Relaxed structures: F-43m AlP(110) on Fm-3m UN2(110)

1 cell of AlP(110) on 1 of UN2(110), with [1-10] along [1-10]; the film is strained by −3.9% and −3.9% in the plane and +2.6% along its normal. The learned potential PET-MAD placed the film on the substrate, for up to three pairs of terminations. DFT then relaxed up to 6 Å on each side of the interface, with the rest of the substrate held and the rest of the film rigid, and the same atoms of each slab alone.

The interface (10 Al, 24 N, 10 P and 12 U atoms), relaxed in r2SCAN+rVV10:
56
Lattice="3.7138 0 0 0 5.2521 0 0 0 53.76" pbc="T T F"
N 0.009 1.379 6.724
N 3.712 3.875 6.727
U 1.866 2.628 6.901
U 0.003 0 8.474
N 1.863 1.308 8.575
N 1.858 3.945 8.577
N 0.003 1.309 10.403
U 1.858 2.626 10.437
N 3.713 3.94 10.404
U 0 0 12.226
N 1.857 1.313 12.226
N 1.857 3.939 12.226
N 0 1.313 14.083
U 1.857 2.626 14.083
N 0 3.939 14.083
U 0 0 15.94
N 1.857 1.313 15.94
N 1.857 3.939 15.94
N 0 1.313 17.797
U 1.857 2.626 17.797
N 0 3.939 17.797
U 0 0 19.654
N 1.857 1.313 19.654
N 1.857 3.939 19.654
N 0 1.313 21.511
U 1.857 2.626 21.511
N 0 3.939 21.511
N 1.857 3.989 23.349
N 1.857 1.361 23.399
U 0 5.241 23.351
U 1.857 2.629 25.225
N 0 3.875 25.153
N 0 1.247 25.315
N 1.858 3.937 26.941
U 0 5.215 27.012
N 1.857 1.252 27.38
Al 1.858 2.658 28.633
P 0.001 3.828 29.353
P 1.859 1.4 30.916
Al 0.002 0.042 31.179
Al 1.859 2.569 32.971
P 0.002 3.958 33.087
P 1.86 1.364 35.027
Al 0.001 5.245 35.027
Al 1.858 2.619 37.009
P 0.003 3.99 37.009
P 1.86 1.364 38.991
Al 0.001 5.245 38.991
Al 1.858 2.619 40.973
P 0.003 3.99 40.973
Al 0.003 0.019 42.919
P 1.86 1.395 42.976
P 0.006 3.99 44.89
Al 1.863 2.613 45.026
Al 0.002 0.406 46.486
P 1.859 1.541 47.134

The slab of Fm-3m UN2(110) alone (24 N and 12 U atoms), relaxed in r2SCAN+rVV10:
36
Lattice="3.7138 0 0 0 5.2521 0 0 0 33.6" pbc="T T F"
N 0.009 1.379 6.656
N 3.712 3.875 6.659
U 1.866 2.628 6.832
U 0.003 0 8.406
N 1.863 1.308 8.507
N 1.858 3.945 8.508
N 0.003 1.309 10.335
N 3.713 3.94 10.335
U 1.858 2.626 10.368
U 0 0 12.158
N 1.857 1.313 12.158
N 1.857 3.939 12.158
N 0 1.313 14.015
U 1.857 2.626 14.015
N 0 3.939 14.015
U 0 0 15.872
N 1.857 1.313 15.872
N 1.857 3.939 15.872
N 0 1.313 17.729
U 1.857 2.626 17.729
N 0 3.939 17.729
U 0 0 19.585
N 1.857 1.313 19.585
N 1.857 3.939 19.585
N 0 1.313 21.442
U 1.857 2.626 21.442
N 0 3.939 21.442
U 0 0 23.273
N 1.856 1.308 23.297
N 1.858 3.943 23.297
N 3.711 1.31 25.163
U 1.857 2.626 25.229
N 0.003 3.943 25.164
U 0 0.001 26.86
N 1.851 1.242 26.981
N 1.863 4.012 26.982

The strained slab of F-43m AlP(110) alone (10 Al and 10 P atoms), relaxed in r2SCAN+rVV10:
20
Lattice="3.7138 0 0 0 5.2521 0 0 0 32" pbc="T T F"
P 0.003 4.134 6.833
Al 1.86 2.979 7.473
Al 0.004 5.19 8.947
P 1.861 1.324 9.083
P 0.004 3.985 11.006
Al 1.861 2.598 11.063
P 1.861 1.325 13.024
Al 0.002 5.207 13.024
Al 1.859 2.581 15.006
P 0.004 3.951 15.006
P 1.861 1.325 16.988
Al 0.002 5.207 16.988
Al 1.859 2.581 18.97
P 0.004 3.951 18.97
Al 0.004 5.233 20.916
P 1.861 1.356 20.973
P 0.007 3.951 22.887
Al 1.864 2.575 23.023
Al 0.003 0.367 24.483
P 1.861 1.502 25.131
